Relaxed structures: FrNa2AsS4

Biaxial strain was applied to FrNa2AsS4 in the (100) plane. Positive strain is tensile. Indices refer to the conventional cell of the ordered crystal (I-42m). The atoms and the rest of the lattice relaxed, so that the only stress is the imposed one.

FrNa2AsS4 (I-42m), relaxed in SCAN (VASP):
{"group": "I-42m", "cell": {"a": 7.212, "c": 8.859}, "sites": [["As", "2b", 0, 0, 0.5], ["Fr", "2a", 0, 0, 0], ["Na", "4d", 0, 0.5, 0.25], ["S", "8i", 0.1758, 0.1758, 0.361]]}

FrNa2AsS4 (I-42m), +0.75% biaxial strain in the (100) plane, relaxed in r2SCAN (our DFT code):
{"group": "I222", "cell": {"a": 7.198, "b": 7.294, "c": 8.981}, "sites": [["As", "2c", 0, 0, 0.5], ["Fr", "2a", 0, 0, 0], ["Na", "4j", 0, 0.5, 0.25], ["S", "8k", 0.1751, 0.1742, 0.362]]}

FrNa2AsS4 (I-42m), +0.75% biaxial strain in the (100) plane, relaxed in PBEsol (our DFT code):
{"group": "I222", "cell": {"a": 7.166, "b": 7.258, "c": 8.813}, "sites": [["As", "2c", 0, 0, 0.5], ["Fr", "2a", 0, 0, 0], ["Na", "4j", 0, 0.5, 0.25], ["S", "8k", 0.1767, 0.1761, 0.36]]}

FrNa2AsS4 (I-42m), +0.75% biaxial strain in the (100) plane, relaxed in SCAN (VASP):
{"group": "I222", "cell": {"a": 7.174, "b": 7.267, "c": 8.924}, "sites": [["As", "2c", 0, 0, 0.5], ["Fr", "2a", 0, 0, 0], ["Na", "4j", 0, 0.5, 0.2502], ["S", "8k", 0.176, 0.1748, 0.3614]]}

FrNa2AsS4 (I-42m), +1.5% biaxial strain in the (100) plane, relaxed in r2SCAN (our DFT code):
{"group": "I222", "cell": {"a": 7.157, "b": 7.348, "c": 9.048}, "sites": [["As", "2c", 0, 0, 0.5], ["Fr", "2a", 0, 0, 0], ["Na", "4j", 0, 0.5, 0.2497], ["S", "8k", 0.1752, 0.1734, 0.3625]]}

FrNa2AsS4 (I-42m), +1.5% biaxial strain in the (100) plane, relaxed in PBEsol (our DFT code):
{"group": "I222", "cell": {"a": 7.122, "b": 7.312, "c": 8.878}, "sites": [["As", "2c", 0, 0, 0.5], ["Fr", "2a", 0, 0, 0], ["Na", "4j", 0, 0.5, 0.2499], ["S", "8k", 0.1769, 0.1752, 0.3605]]}

FrNa2AsS4 (I-42m), +1.5% biaxial strain in the (100) plane, relaxed in SCAN (VASP):
{"group": "I222", "cell": {"a": 7.13, "b": 7.321, "c": 8.99}, "sites": [["As", "2c", 0, 0, 0.5], ["Fr", "2a", 0, 0, 0], ["Na", "4j", 0, 0.5, 0.2488], ["S", "8k", 0.176, 0.1738, 0.3616]]}

FrNa2AsS4 (I-42m), +2.25% biaxial strain in the (100) plane, relaxed in r2SCAN (our DFT code):
{"group": "I222", "cell": {"a": 7.117, "b": 7.403, "c": 9.115}, "sites": [["As", "2c", 0, 0, 0.5], ["Fr", "2a", 0, 0, 0], ["Na", "4j", 0, 0.5, 0.2493], ["S", "8k", 0.1753, 0.1726, 0.363]]}

FrNa2AsS4 (I-42m), +2.25% biaxial strain in the (100) plane, relaxed in PBEsol (our DFT code):
{"group": "I222", "cell": {"a": 7.081, "b": 7.366, "c": 8.944}, "sites": [["As", "2c", 0, 0, 0.5], ["Fr", "2a", 0, 0, 0], ["Na", "4j", 0, 0.5, 0.2495], ["S", "8k", 0.1769, 0.1745, 0.361]]}

FrNa2AsS4 (I-42m), +2.25% biaxial strain in the (100) plane, other dimensions held, relaxed in r2SCAN (our DFT code):
{"group": "I222", "cell": {"a": 7.24, "b": 7.403, "c": 9.115}, "sites": [["As", "2c", 0, 0, 0.5], ["Fr", "2a", 0, 0, 0], ["Na", "4j", 0, 0.5, 0.2494], ["S", "8k", 0.1737, 0.1722, 0.3632]]}

FrNa2AsS4 (I-42m), +2.25% biaxial strain in the (100) plane, other dimensions held, relaxed in PBEsol (our DFT code):
{"group": "I222", "cell": {"a": 7.204, "b": 7.366, "c": 8.944}, "sites": [["As", "2c", 0, 0, 0.5], ["Fr", "2a", 0, 0, 0], ["Na", "4j", 0, 0.5, 0.2496], ["S", "8k", 0.1753, 0.1741, 0.3611]]}

FrNa2AsS4 (I-42m), +2.25% biaxial strain in the (100) plane, other dimensions held, relaxed in SCAN (VASP):
{"group": "I222", "cell": {"a": 7.212, "b": 7.375, "c": 9.057}, "sites": [["As", "2c", 0, 0, 0.5], ["Fr", "2a", 0, 0, 0], ["Na", "4j", 0, 0.5, 0.2495], ["S", "8k", 0.1746, 0.1724, 0.3623]]}
